Relaxed structures from a DFT study of these cases:
- an O vacancy with added F near the interface of amorphous Al2O3 on amorphous In3GaZn2O8
- an O vacancy near the interface of amorphous Al2O3 on amorphous In3GaZn2O8

They can include metastable forms and reference structures, such as a clean host or a free molecule. Learned potentials proposed many of the starting structures, and made any amorphous part.

A periodic cell (Al52Ga10In30O157Zn20, charge +2), relaxed in r2SCAN:
269
Lattice="11 0 0 0 11 0 0 0 26.1985" pbc="T T T"
O 7.631 9.398 0.204
In 8.297 3.441 0.29
O 0.035 10.47 0.495
In 2.568 3.744 0.639
O 5.701 7.015 0.611
Zn 3.628 0.342 0.793
Zn 7.154 0.147 1.044
O 9.089 5.17 1.013
Ga 5.779 5.12 1.063
In 3.694 7.415 1.115
In 9.502 9.164 1.087
O 5.966 3.114 1.152
O 3.886 5.189 1.419
In 10.905 6.047 1.391
Zn 0.026 2.448 1.635
O 9.166 2.235 1.711
O 3.168 9.589 1.679
O 3.269 2.047 1.915
Zn 1.334 10.12 1.853
O 0.992 4.088 2.114
O 5.756 0.052 2.416
O 9.398 7.5 2.368
O 8.705 10.573 2.557
O 0.849 0.932 2.668
In 5.308 2.079 2.812
O 6.448 5.57 2.815
Zn 8.369 5.722 2.753
O 3.963 7.302 3.139
Zn 4.214 5.194 3.436
O 0.656 6.64 3.357
Ga 10.227 0.147 3.481
Ga 2.364 1.635 3.529
Zn 8.817 2.769 3.531
O 0.182 9.508 3.503
In 4.263 9.516 3.547
O 7.13 1.953 3.926
O 9.47 4.542 3.966
Ga 10.193 7.776 4.053
O 4.693 3.499 4.196
In 0.68 4.524 4.22
O 6.11 8.94 4.245
In 7.232 10.7 4.238
O 3.566 0.434 4.268
Zn 2.352 7.169 4.295
O 9.972 1.54 4.595
In 6.43 6.921 4.626
O 2.669 5.332 4.76
O 1.745 2.691 4.882
O 8.558 7.157 4.965
O 2.92 8.795 5.167
Zn 1.139 9.56 5.294
In 6.294 2.905 5.627
O 8.871 10.179 5.57
O 6.876 5.032 5.685
O 10.89 8.094 5.784
O 6.327 0.528 6.007
Zn 4.291 0.554 6.074
In 8.994 4.976 6.057
In 3.099 3.983 6.236
O 0.158 4.94 6.193
O 5.055 6.889 6.221
In 9.188 1.06 6.5
Zn 1.156 1.663 6.519
O 4.482 2.435 6.604
O 8.114 2.967 6.724
In 8.919 8.42 6.837
O 1.084 10.716 6.798
Zn 0.415 6.618 7.047
In 3.883 8.296 7.097
Zn 5.85 5.499 7.315
O 10.588 2.158 7.46
O 9.4 6.43 7.622
O 4.283 10.326 7.594
O 2.111 2.87 7.742
O 1.797 7.813 7.817
O 7.146 8.726 7.904
In 6.439 10.769 8.008
O 4.153 4.753 8.076
Ga 0.941 9.523 8.178
O 8.377 0.559 8.389
In 3.992 2.57 8.702
O 10.189 9.136 8.719
In 7.775 2.797 8.838
O 5.949 1.731 8.904
O 6.827 4.858 8.898
In 0.375 3.044 9.129
Zn 8.648 5.619 9.235
O 4.367 8.05 9.203
O 9.428 3.869 9.702
Zn 2.293 7.542 9.786
In 6.564 8.15 9.844
O 1.823 9.679 9.798
In 3.968 10.122 9.871
O 3.28 1.089 9.993
In 4.816 5.233 10.055
In 9.244 0.102 10.214
O 6.101 10.191 10.154
O 10.869 1.331 10.326
Ga 10.169 8.07 10.296
O 1.858 3.773 10.377
O 8.511 7.225 10.374
Zn 1.515 0.455 10.647
O 0.544 6.925 10.568
O 4.635 3.276 10.717
Zn 5.945 1.673 10.919
O 7.943 1.695 10.874
O 3.211 6.356 11.048
O 6.018 6.533 11.135
O 9.879 9.523 11.494
Ga 3.001 2.792 11.572
In 1.438 5.354 11.817
In 9.2 2.996 11.854
O 3.736 9.558 12.008
Zn 7.871 6.431 12.125
O 2.099 1.328 12.3
In 4.493 7.507 12.303
O 10.849 4.026 12.366
O 7.926 4.566 12.576
O 5.323 1.241 12.685
O 6.248 8.58 12.707
O 2.908 4.132 12.842
Zn 5.541 10.36 12.804
O 10.005 1.407 13.268
Ga 9.938 8.977 13.284
O 8.72 7.584 13.485
Ga 0.82 1.461 13.568
In 2.483 9.509 13.672
O 0.645 8.433 13.758
O 0.896 5.712 13.974
O 3.419 7.562 14.03
Al 10.947 4.27 14.086
Ga 5.894 2.076 14.195
O 5.681 3.922 14.256
Al 7.531 4.249 14.269
Zn 3.86 4.542 14.355
O 7.704 2.442 14.456
O 1.37 0.029 14.602
In 7.148 8.511 14.592
O 0.92 2.93 14.683
O 6.371 10.466 14.682
O 9.425 9.938 14.813
Al 0.772 7.113 14.948
O 9.442 4.537 14.961
In 9.123 1.079 15.187
O 7.287 5.736 15.354
O 3.056 9.406 15.766
O 5.248 1.581 15.919
O 4.067 5.785 15.933
Al 8.991 5.969 15.938
O 10.223 7.265 15.867
Al 3.649 7.657 15.871
O 5.624 7.709 15.978
O 1.932 6.873 16.234
Al 6.148 0.072 16.293
O 3.008 3.535 16.281
Al 9.781 8.977 16.301
Al 1.823 10.574 16.296
Al 1.209 2.665 16.407
Al 5.79 5.88 16.403
O 8.095 8.495 16.636
O 10.376 2.082 16.657
Al 2.426 5.205 16.733
O 7.829 0.408 16.809
Al 4.554 2.884 16.937
O 1.99 1.198 16.969
O 0.289 9.759 16.954
O 0.671 4.267 17.125
O 5.747 4.197 17.228
O 5.506 9.876 17.433
Al 9.758 3.539 17.456
O 8.891 5.129 17.507
Al 6.557 8.306 17.507
O 8.032 2.867 17.897
O 3.876 7.761 17.937
O 6.651 6.426 17.984
Al 7.272 4.461 18.114
O 2.61 10.3 18.265
Al 7.939 1.2 18.377
O 4.231 2.043 18.442
Al 4.101 9.426 18.39
O 2.553 5.31 18.511
Al 0.843 9.64 18.681
Al 2.555 1.183 18.754
Al 1.063 4.384 19.041
Al 2.719 6.975 19.003
O 1.478 2.613 19.068
O 1.325 8.002 19.115
O 6.504 0.591 19.238
O 10.172 3.473 19.257
O 6.855 8.573 19.274
O 10.162 9.087 19.298
O 9.336 0.872 19.435
O 10.967 5.736 19.413
O 0.786 0.21 19.625
Al 10.895 1.855 19.637
Al 7.215 6.841 19.705
Al 5.098 1.556 19.934
O 7.499 4.761 19.884
Al 10.684 7.43 19.877
Al 9.397 5.046 20.021
O 8.92 6.831 20.139
O 4.571 9.381 20.211
Al 6.424 10.003 20.342
Al 9.509 10.331 20.32
O 3.413 0.922 20.423
O 3.328 6.862 20.68
O 5.873 6.397 20.838
O 5.91 2.862 20.94
O 1.651 4.518 21.111
O 8.01 10.181 21.16
Al 6.109 4.663 21.284
O 0.393 1.872 21.398
Al 4.836 7.794 21.355
Al 0.959 0.158 21.502
O 5.6 0.374 21.465
O 0.4 7.275 21.513
O 2.152 9.843 21.536
Al 3.842 10.549 21.516
O 9.755 4.658 21.757
Al 2.948 5.549 21.787
O 10.473 10.277 21.785
O 6.217 8.718 22.038
Al 1.397 3.059 22.128
O 4.319 4.527 22.209
Al 6.423 1.75 22.267
Al 1.805 8.191 22.295
Al 0.246 5.628 22.383
O 3.658 8.247 22.69
Al 7.645 9.42 22.703
O 8.122 2.08 22.792
O 7.17 4.738 22.784
Al 8.708 3.808 22.911
O 2.764 2.321 23.018
O 1.987 6.319 23.111
O 0.7 4.024 23.364
O 3.974 10.859 23.366
O 1.026 0.294 23.487
Al 4.117 3.352 23.53
Al 10.624 9.914 23.506
O 9.095 8.838 23.579
O 5.58 2.367 23.699
O 7.031 10.804 23.737
O 0.862 8.614 23.812
O 10.511 6.222 23.928
Al 2.63 0.789 23.972
O 5.101 6.342 24.028
Al 6.626 5.64 24.234
Al 8.284 1.008 24.262
Al 4.12 7.707 24.285
Al 5.366 10.625 24.442
O 9.834 0.275 24.545
O 9.293 3.781 24.581
Al 9.392 7.383 24.573
Al 1.102 6.991 24.752
O 7.678 6.987 24.836
Al 0.014 4.074 24.934
O 5.274 8.938 24.98
O 3.965 3.352 25.303
Al 0.415 0.728 25.447
O 2.766 7.498 25.46
Al 5.663 2.502 25.608
O 6.566 4.471 25.551
O 2.24 0.679 25.656
O 7.463 1.664 25.677
O 5.127 0.715 25.811
O 0.415 2.543 25.842
O 1.032 5.313 25.842
Al 6.626 8.1 25.825
O 10.507 7.643 25.992

A periodic cell (Al52Ga10In30O157Zn20), relaxed in r2SCAN:
269
Lattice="11 0 0 0 11 0 0 0 26.1985" pbc="T T T"
O 7.396 9.586 0.207
In 8.205 3.54 0.297
O 5.531 7.12 0.449
In 2.568 3.792 0.607
O 1.168 7.664 0.683
Zn 3.465 0.361 0.795
In 9.346 8.923 0.81
O 10.797 10.555 0.875
O 9.379 5.093 0.999
Ga 5.746 5.281 0.998
O 6.009 3.213 1.079
In 3.469 7.432 1.073
Zn 7.202 0.189 1.226
O 3.885 5.217 1.415
In 0.118 6.102 1.571
O 3.142 9.611 1.65
O 9.101 2.252 1.679
Zn 1.193 9.432 1.667
Zn 10.911 2.799 1.752
O 3.284 2.101 1.88
O 1.106 4.237 2.227
O 9.465 7.461 2.417
O 5.686 0.131 2.482
O 0.804 1.196 2.527
O 8.613 10.476 2.54
O 6.562 5.684 2.684
Zn 8.489 5.703 2.681
In 5.31 2.18 2.753
Ga 10.291 0.162 3.027
O 3.895 7.307 3.112
Zn 4.119 5.241 3.415
Ga 2.302 1.649 3.468
O 0.218 9.53 3.499
In 4.246 9.55 3.498
Zn 8.839 2.71 3.568
O 0.624 6.653 3.639
O 7.106 1.989 3.898
O 9.497 4.493 3.988
Ga 10.174 7.856 4.123
O 4.705 3.577 4.171
O 6.095 8.933 4.171
In 7.256 10.689 4.239
O 3.406 0.404 4.279
In 0.695 4.55 4.346
Zn 2.355 7.218 4.371
O 9.91 1.318 4.454
In 6.449 6.925 4.561
O 1.764 2.707 4.891
O 2.689 5.378 4.857
O 8.556 7.157 5.02
O 2.952 8.829 5.218
Zn 1.154 9.642 5.243
In 6.301 2.892 5.61
O 6.862 5.022 5.651
O 8.704 10.122 5.722
O 10.858 8.207 5.88
Zn 4.25 0.536 6.027
O 6.26 0.519 5.96
In 8.971 5.005 6.051
In 3.152 3.972 6.234
O 0.124 4.931 6.307
O 5.164 6.966 6.258
In 9.254 1.018 6.425
Zn 1.22 1.645 6.505
O 4.494 2.418 6.587
O 8.147 2.946 6.677
O 1.128 10.718 6.816
In 8.867 8.406 6.911
Zn 0.395 6.661 7.037
In 3.913 8.315 7.117
Zn 5.887 5.519 7.305
O 10.625 2.119 7.42
O 4.288 10.354 7.615
O 2.143 2.867 7.743
O 9.372 6.445 7.655
O 1.812 7.805 7.843
In 6.45 10.782 7.968
O 4.197 4.752 8.071
O 7.151 8.757 8.069
Ga 0.947 9.505 8.165
O 8.395 0.583 8.344
In 4.024 2.562 8.695
In 7.825 2.769 8.796
O 10.197 9.17 8.786
O 5.978 1.736 8.87
O 6.856 4.828 8.882
In 0.399 3.046 9.084
Zn 8.646 5.614 9.256
O 4.368 8.083 9.254
O 9.46 3.86 9.681
Zn 2.328 7.527 9.794
O 1.813 9.698 9.8
In 3.949 10.147 9.867
O 3.264 1.12 10.018
In 4.876 5.201 10.05
In 6.578 8.233 10.013
In 9.287 0.059 10.134
O 6.064 10.292 10.211
O 10.857 1.357 10.33
Ga 10.201 8.059 10.336
O 1.872 3.739 10.376
O 8.542 7.213 10.418
O 0.582 6.92 10.597
Zn 1.491 0.453 10.667
O 4.673 3.25 10.706
O 7.986 1.65 10.85
Zn 5.995 1.604 10.892
O 3.241 6.307 11.038
O 6.049 6.494 11.16
O 9.892 9.525 11.513
Ga 3.035 2.736 11.552
In 9.266 2.927 11.824
In 1.47 5.305 11.819
O 3.726 9.533 12.009
Zn 7.923 6.355 12.129
O 2.099 1.298 12.32
In 4.498 7.478 12.29
O 10.881 3.985 12.382
O 7.963 4.497 12.561
O 6.269 8.599 12.611
O 5.313 1.253 12.673
O 2.929 4.069 12.843
Zn 5.519 10.367 12.763
O 10.038 1.408 13.317
Ga 9.94 8.967 13.293
O 8.711 7.569 13.477
Ga 0.858 1.44 13.625
O 0.642 8.385 13.742
In 2.478 9.463 13.667
O 0.918 5.669 13.973
O 3.435 7.511 14.014
Al 10.975 4.22 14.106
Ga 5.88 2.067 14.197
O 5.688 3.912 14.24
Al 7.551 4.202 14.256
Zn 3.852 4.512 14.367
O 7.695 2.402 14.471
In 7.13 8.493 14.55
O 6.339 10.432 14.647
O 1.36 10.963 14.607
O 0.947 2.9 14.748
O 9.43 9.923 14.817
O 9.452 4.504 14.947
Al 0.771 7.073 14.94
In 9.146 1.079 15.223
O 7.291 5.685 15.338
O 3.071 9.358 15.739
O 10.221 7.228 15.845
O 5.232 1.559 15.921
O 4.061 5.743 15.937
Al 8.989 5.936 15.922
Al 3.652 7.611 15.868
O 5.63 7.653 15.935
O 1.934 6.854 16.219
Al 6.139 0.046 16.263
O 3.002 3.517 16.348
Al 9.781 8.938 16.292
Al 1.838 10.514 16.305
Al 5.791 5.819 16.389
Al 1.233 2.651 16.504
O 8.088 8.452 16.595
O 10.4 2.068 16.712
O 7.815 0.381 16.787
Al 2.401 5.193 16.769
O 2.029 1.143 16.93
O 0.297 9.687 16.949
Al 4.534 2.833 16.988
O 0.657 4.301 17.127
O 5.744 4.145 17.241
O 5.503 9.83 17.365
Al 9.786 3.553 17.473
O 8.894 5.12 17.493
Al 6.547 8.272 17.464
O 8.051 2.841 17.849
O 3.889 7.725 17.921
O 6.651 6.377 17.96
Al 7.289 4.42 18.109
O 2.593 10.231 18.212
Al 7.896 1.184 18.36
Al 4.111 9.404 18.36
O 4.194 1.979 18.485
O 2.564 5.313 18.538
Al 0.863 9.578 18.686
Al 2.508 1.116 18.758
O 1.431 2.588 18.909
Al 1.105 4.373 19.126
Al 2.796 6.96 19.08
O 6.461 0.578 19.209
O 1.352 7.944 19.174
O 6.858 8.55 19.215
O 10.15 3.478 19.284
O 10.175 9.058 19.288
O 9.32 0.845 19.369
O 0.794 0.219 19.522
O 10.992 5.714 19.499
Al 10.863 1.841 19.561
Al 7.211 6.841 19.66
O 7.544 4.654 19.88
Al 10.679 7.412 19.91
Al 5.037 1.465 19.994
Al 9.405 5.035 20.07
O 8.905 6.808 20.09
O 4.554 9.461 20.096
Al 6.346 9.942 20.308
Al 9.466 10.314 20.273
O 3.308 0.87 20.478
O 3.424 6.761 20.745
O 5.944 6.287 20.791
O 5.908 2.781 20.966
O 1.734 4.355 21.025
O 7.954 10.216 21.086
Al 6.16 4.562 21.245
O 0.362 1.894 21.302
Al 0.962 0.159 21.394
O 2.034 9.73 21.378
O 5.552 0.32 21.464
Al 3.753 10.374 21.513
O 0.242 7.346 21.61
Al 4.955 7.489 21.67
O 10.425 10.329 21.717
Al 2.901 5.445 21.778
O 9.703 4.792 21.855
O 6.245 8.701 21.942
Al 1.282 3.066 22.165
Al 6.452 1.641 22.288
O 4.305 4.47 22.252
Al 1.742 8.193 22.325
Al 0.116 5.8 22.604
O 3.634 8.439 22.591
Al 7.622 9.49 22.647
O 8.151 2.096 22.805
O 7.143 4.714 22.783
Al 8.688 3.824 22.956
O 1.933 6.341 23.025
O 2.627 2.37 23.129
O 1.04 0.264 23.22
O 0.583 4.111 23.37
O 5.205 6.643 23.422
O 3.876 10.92 23.359
Al 4.088 3.266 23.517
O 9.095 8.982 23.497
Al 10.683 10.024 23.462
O 5.548 2.272 23.693
O 7.011 10.915 23.661
O 0.89 8.671 23.922
Al 2.478 0.772 23.968
Al 6.58 5.788 24.093
Al 4.199 7.878 24.145
O 10.52 6.434 24.241
Al 8.318 1.045 24.299
Al 5.312 10.787 24.399
O 9.917 0.355 24.637
O 9.269 3.821 24.619
Al 9.278 7.634 24.649
O 7.543 7.181 24.696
O 5.274 9.08 24.84
Al 10.99 4.11 25.016
Al 1.26 7.062 24.978
O 3.018 7.338 25.242
O 3.998 3.39 25.289
O 6.533 4.734 25.505
O 2.017 0.558 25.639
O 7.416 1.739 25.64
Al 5.617 2.466 25.61
O 4.986 0.768 25.825
O 1.148 5.236 25.827
Al 6.522 8.252 25.797
Al 0.251 0.789 25.865
O 0.381 2.609 25.966

A periodic cell (Al52Ga10In30O157Zn20, charge +1, net moment 1 μB), relaxed in r2SCAN:
269
Lattice="11 0 0 0 11 0 0 0 26.1985" pbc="T T T"
O 7.479 9.532 0.227
In 8.219 3.55 0.288
O 5.542 7.085 0.453
In 2.567 3.75 0.615
O 1.063 7.647 0.63
O 10.878 10.429 0.66
Zn 3.501 0.335 0.781
Ga 5.736 5.239 1.012
O 9.32 5.163 0.959
In 9.33 9.059 1.038
Zn 7.216 0.276 1.129
O 6.002 3.194 1.096
In 3.479 7.402 1.081
O 3.87 5.193 1.417
In 0.124 6.029 1.545
Zn 1.219 9.441 1.635
O 3.16 9.58 1.639
O 9.08 2.279 1.684
Zn 10.932 2.642 1.727
O 3.273 2.062 1.882
O 1.065 4.141 2.214
O 5.756 0.115 2.436
O 9.455 7.466 2.381
O 0.806 1.05 2.537
O 8.684 10.542 2.541
O 6.546 5.671 2.689
Zn 8.469 5.693 2.676
In 5.306 2.142 2.765
O 3.881 7.279 3.112
Ga 10.311 0.148 3.256
Zn 4.119 5.209 3.421
Ga 2.306 1.599 3.467
O 0.213 9.484 3.494
In 4.239 9.507 3.503
Zn 8.817 2.729 3.562
O 0.611 6.605 3.599
O 7.111 1.966 3.917
O 9.48 4.505 3.976
Ga 10.179 7.802 4.115
O 6.105 8.915 4.137
O 3.48 0.396 4.248
O 4.715 3.552 4.168
In 7.226 10.691 4.226
In 0.676 4.495 4.334
Zn 2.339 7.173 4.372
O 9.951 1.417 4.525
In 6.442 6.907 4.566
O 2.667 5.332 4.832
O 1.759 2.658 4.878
O 8.556 7.149 4.984
O 2.944 8.798 5.197
Zn 1.152 9.582 5.27
In 6.291 2.887 5.621
O 8.76 10.136 5.642
O 6.862 5.018 5.651
O 10.86 8.16 5.861
Zn 4.254 0.526 6.034
O 6.272 0.502 5.974
In 8.966 4.989 6.057
In 3.13 3.96 6.246
O 5.123 6.935 6.227
O 0.118 4.911 6.29
In 9.216 1.024 6.46
Zn 1.193 1.632 6.516
O 4.483 2.408 6.587
O 8.129 2.946 6.695
O 1.117 10.7 6.806
In 8.878 8.418 6.886
Zn 0.386 6.633 7.057
In 3.903 8.297 7.115
Zn 5.87 5.513 7.301
O 10.609 2.105 7.446
O 9.364 6.44 7.636
O 4.273 10.336 7.604
O 2.126 2.856 7.743
O 1.802 7.797 7.833
O 7.134 8.737 7.997
In 6.429 10.773 7.988
O 4.18 4.744 8.065
Ga 0.941 9.502 8.174
O 8.375 0.562 8.36
In 4.006 2.555 8.701
In 7.801 2.777 8.816
O 10.187 9.154 8.759
O 5.962 1.733 8.882
O 6.84 4.838 8.879
In 0.384 3.04 9.105
O 4.366 8.063 9.232
Zn 8.641 5.615 9.251
O 9.444 3.863 9.684
Zn 2.308 7.528 9.794
O 1.81 9.684 9.803
In 6.569 8.198 9.95
In 3.949 10.13 9.874
O 3.266 1.1 10.008
In 4.848 5.211 10.049
In 9.267 0.073 10.164
O 6.074 10.249 10.182
O 10.857 1.345 10.334
Ga 10.185 8.063 10.325
O 1.866 3.749 10.375
O 8.526 7.217 10.399
O 0.559 6.914 10.579
Zn 1.496 0.451 10.666
O 4.654 3.257 10.706
Zn 5.973 1.634 10.906
O 7.967 1.669 10.856
O 3.228 6.323 11.04
O 6.035 6.504 11.148
O 9.883 9.525 11.504
Ga 3.02 2.759 11.565
In 9.238 2.949 11.845
In 1.456 5.321 11.82
O 3.728 9.538 12.008
Zn 7.902 6.384 12.13
O 2.097 1.311 12.315
In 4.495 7.482 12.3
O 10.868 3.998 12.377
O 7.947 4.524 12.566
O 6.258 8.591 12.644
O 5.312 1.25 12.677
O 2.924 4.096 12.844
Zn 5.522 10.364 12.781
O 10.029 1.413 13.306
Ga 9.939 8.976 13.292
O 8.713 7.58 13.476
Ga 0.848 1.451 13.614
O 0.644 8.404 13.74
In 2.481 9.48 13.671
O 0.908 5.688 13.967
O 3.426 7.529 14.022
Al 10.965 4.241 14.1
Ga 5.882 2.075 14.196
O 5.682 3.919 14.245
Al 7.541 4.222 14.262
Zn 3.845 4.518 14.377
O 7.698 2.418 14.458
In 7.136 8.505 14.563
O 1.365 10.987 14.607
O 0.941 2.918 14.73
O 6.351 10.451 14.653
O 9.432 9.936 14.816
Al 0.774 7.091 14.938
O 9.448 4.519 14.951
In 9.141 1.09 15.217
O 7.289 5.703 15.347
O 3.071 9.379 15.747
O 10.223 7.246 15.844
O 5.236 1.574 15.921
O 4.062 5.763 15.944
Al 8.991 5.954 15.926
Al 3.65 7.63 15.873
O 5.629 7.674 15.948
O 1.932 6.868 16.224
Al 6.142 0.063 16.268
O 3.005 3.535 16.332
Al 9.784 8.954 16.293
Al 1.837 10.539 16.306
Al 5.79 5.843 16.398
Al 1.229 2.668 16.477
O 8.092 8.469 16.603
O 10.398 2.086 16.7
O 7.819 0.398 16.79
Al 2.409 5.212 16.773
O 2.017 1.169 16.939
Al 4.54 2.855 16.978
O 0.3 9.706 16.951
O 0.666 4.305 17.137
O 5.746 4.167 17.245
O 5.506 9.851 17.376
Al 9.785 3.565 17.472
O 8.901 5.139 17.5
Al 6.55 8.293 17.471
O 8.053 2.862 17.852
O 3.889 7.744 17.932
O 6.656 6.396 17.971
Al 7.292 4.444 18.108
O 2.594 10.259 18.219
Al 7.906 1.204 18.358
Al 4.109 9.424 18.361
O 4.196 2.003 18.474
O 2.568 5.328 18.544
Al 0.865 9.595 18.684
Al 2.514 1.142 18.757
O 1.44 2.603 18.953
Al 1.101 4.388 19.114
Al 2.799 6.976 19.089
O 6.469 0.603 19.21
O 1.363 7.97 19.194
O 6.865 8.573 19.223
O 10.155 3.492 19.287
O 10.177 9.067 19.287
O 9.324 0.862 19.376
O 0.79 0.224 19.545
O 10.994 5.734 19.491
Al 10.868 1.855 19.575
Al 7.219 6.866 19.666
O 7.55 4.675 19.883
Al 10.688 7.428 19.916
Al 5.043 1.498 19.976
Al 9.411 5.053 20.062
O 8.91 6.827 20.112
O 4.561 9.485 20.102
Al 6.353 9.973 20.295
Al 9.475 10.326 20.267
O 3.323 0.9 20.473
O 5.95 6.315 20.805
O 3.422 6.782 20.762
O 5.898 2.818 20.958
O 1.718 4.396 21.047
O 7.962 10.226 21.085
Al 6.178 4.591 21.235
O 0.355 1.895 21.326
Al 0.957 0.166 21.411
O 2.058 9.762 21.42
O 5.566 0.351 21.461
Al 3.773 10.421 21.496
O 0.266 7.344 21.617
Al 4.955 7.508 21.687
O 10.43 10.316 21.724
Al 2.906 5.466 21.796
O 9.719 4.799 21.851
O 6.233 8.725 21.966
Al 1.3 3.07 22.152
Al 6.442 1.686 22.27
O 4.306 4.497 22.275
Al 1.758 8.204 22.338
Al 0.149 5.779 22.585
O 3.628 8.415 22.634
Al 7.615 9.514 22.64
O 8.142 2.11 22.791
O 7.159 4.725 22.78
Al 8.702 3.829 22.941
O 2.649 2.364 23.102
O 1.935 6.34 23.065
O 1.032 0.272 23.266
O 0.596 4.095 23.37
O 3.906 10.915 23.351
Al 4.091 3.277 23.519
O 5.236 6.655 23.457
O 9.078 8.969 23.509
Al 10.675 10.013 23.458
O 5.561 2.294 23.698
O 7.022 10.91 23.679
Al 2.512 0.774 23.949
O 0.868 8.666 23.929
Al 6.58 5.757 24.109
O 10.529 6.417 24.241
Al 4.215 7.875 24.179
Al 8.313 1.063 24.275
Al 5.33 10.779 24.397
O 9.889 0.345 24.584
O 9.276 3.806 24.61
Al 9.265 7.575 24.552
O 7.575 7.125 24.763
O 5.302 9.077 24.882
Al 0.004 4.057 25.005
Al 1.264 7.053 24.969
O 3.987 3.372 25.292
O 3.017 7.346 25.271
O 6.509 4.673 25.497
O 2.085 0.58 25.625
Al 5.621 2.486 25.609
Al 0.295 0.738 25.732
O 7.438 1.719 25.662
O 5.032 0.762 25.828
O 1.145 5.186 25.834
Al 6.541 8.223 25.823
O 0.366 2.546 25.937
